Relaxed surfaces of Co3Cu5 (R-3m)

Miller indices refer to the conventional cell with roughly a = 2.5 Å, c = 49.0 Å. A slab's termination, or an adsorbate's site, needn't be the most stable one. Unless it was free, the lattice is the bulk crystal's, which may come from another functional.

A (0001) slab (3 Co and 5 Cu atoms, net moment 1.5 μB), relaxed in PBEsol with the first 4 atoms held:
8
Lattice="2.4734 0 0 -1.2367 2.142 0 0 0 28.5906" pbc="T T F"
Cu 0 1.428 11.186
Cu 0 0 13.274
Co 1.237 0.714 15.333
Cu 0 1.428 17.398
Cu 0 0 7.077
Co 1.237 0.714 9.123
Co 0 0 19.468
Cu 1.237 0.714 21.514

A (01-18) slab (18 Co and 30 Cu atoms, net moment 9.7 μB), relaxed in PBEsol:
48
Lattice="2.4734 0 0 0 17.4972 0 0 0 24.2709" pbc="T T F"
Cu 1.237 0.74 7.02
Cu 0 2.954 6.994
Cu 0 7.299 7.046
Cu 0 11.665 7.039
Cu 1.237 13.882 7.01
Co 1.237 5.099 7.196
Co 1.237 9.456 7.222
Co 0 16.03 7.193
Cu 1.237 2.296 9.044
Cu 0 0.1 9.086
Co 0 4.465 9.11
Cu 1.237 6.668 9.113
Co 0 8.83 9.143
Cu 1.237 11.034 9.109
Cu 0 13.224 9.065
Co 1.237 15.389 9.113
Cu 0 1.593 11.089
Co 1.237 3.765 11.114
Cu 0 5.955 11.129
Cu 0 10.322 11.144
Cu 1.237 12.531 11.114
Co 0 14.7 11.129
Cu 1.237 16.88 11.118
Co 1.237 8.141 11.157
Cu 1.237 0.881 13.127
Co 0 3.062 13.114
Cu 1.237 5.248 13.142
Co 1.237 14.001 13.142
Co 0 7.439 13.157
Cu 1.237 9.61 13.182
Cu 0 11.821 13.153
Cu 0 16.169 13.157
Co 1.237 2.374 15.128
Cu 0 0.17 15.162
Cu 0 4.536 15.158
Co 1.237 6.739 15.161
Cu 0 8.907 15.227
Cu 1.237 11.104 15.185
Co 0 13.312 15.158
Cu 1.237 15.477 15.206
Co 0 1.747 17.049
Co 0 6.105 17.075
Co 1.237 12.671 17.078
Cu 1.237 3.905 17.225
Cu 1.237 17.036 17.232
Cu 1.237 8.25 17.277
Cu 0 10.464 17.251
Cu 0 14.819 17.261

A (01-15) slab (15 Co and 25 Cu atoms, net moment 8.1 μB), relaxed in PBEsol with the first 16 atoms held:
40
Lattice="2.4734 0 0 1.2367 16.9195 0 0 0 24.3516" pbc="T T F"
Cu 1.237 2.998 10.216
Cu 2.473 0.807 10.473
Co 2.473 15.564 10.737
Cu 1.237 13.401 11
Cu 2.473 11.209 11.258
Co 1.237 9.047 11.521
Cu 2.473 6.878 11.783
Co 1.237 4.709 12.046
Cu 2.473 2.546 12.309
Cu 1.237 0.355 12.567
Co 1.237 15.112 12.83
Cu 2.473 12.949 13.094
Cu 1.237 10.757 13.351
Co 2.473 8.595 13.615
Cu 1.237 6.426 13.877
Co 2.473 4.257 14.14
Cu 2.473 11.922 7.109
Co 1.237 9.811 7.485
Cu 2.473 7.671 7.558
Co 1.237 5.528 7.993
Cu 2.473 3.389 8.084
Cu 1.237 1.221 8.351
Cu 2.473 13.851 8.779
Co 1.237 15.988 8.755
Cu 1.237 11.691 9.179
Co 2.473 9.484 9.461
Cu 1.237 7.333 9.691
Co 2.473 5.15 9.971
Cu 1.237 2.079 14.409
Cu 1.237 16.835 14.689
Co 2.473 14.681 14.898
Cu 1.237 12.47 15.17
Co 1.237 8.176 15.594
Cu 2.473 10.311 15.569
Cu 2.473 6.029 16.014
Co 1.237 3.874 16.112
Cu 2.473 1.718 16.538
Cu 2.473 16.464 16.811
Co 1.237 14.332 16.874
Cu 2.473 12.222 17.239

A (0 1 -1 11) slab (18 Co and 30 Cu atoms, net moment 9.7 μB), relaxed in PBEsol with the first 18 atoms held:
48
Lattice="2.4734 0 0 1.2367 18.3088 0 0 0 25.4988" pbc="T T F"
Cu 2.473 5.681 10.689
Cu 1.237 7.873 10.94
Co 2.473 10.039 11.178
Cu 1.237 12.204 11.416
Cu 2.473 14.397 11.667
Co 1.237 16.563 11.905
Cu 1.237 0.425 12.145
Co 2.473 2.596 12.386
Cu 1.237 4.762 12.624
Cu 2.473 6.954 12.875
Co 1.237 9.12 13.113
Cu 2.473 11.285 13.351
Cu 1.237 13.478 13.601
Co 2.473 15.644 13.84
Cu 1.237 17.815 14.08
Co 1.237 1.677 14.321
Cu 2.473 3.843 14.559
Cu 1.237 6.036 14.81
Cu 1.237 9.769 7.104
Co 2.473 11.855 7.443
Cu 1.237 14.037 7.516
Cu 2.473 16.217 7.732
Co 2.473 0.012 8.147
Cu 1.237 2.206 8.222
Co 2.473 4.327 8.629
Cu 1.237 6.535 8.694
Cu 2.473 8.703 8.943
Co 1.237 10.905 9.273
Cu 2.473 13.142 9.498
Cu 1.237 15.324 9.705
Co 2.473 17.473 9.982
Cu 2.473 1.354 10.214
Co 1.237 3.5 10.468
Co 2.473 8.221 15.037
Cu 1.237 10.365 15.317
Cu 2.473 12.536 15.533
Co 1.237 14.731 15.754
Cu 2.473 16.887 16.002
Co 2.473 0.809 16.227
Cu 1.237 3.011 16.553
Cu 2.473 5.176 16.803
Co 1.237 7.378 16.873
Cu 2.473 9.485 17.292
Cu 1.237 11.676 17.519
Co 2.473 13.88 17.589
Cu 1.237 16 17.989
Co 2.473 18.181 18.06
Cu 2.473 1.959 18.396
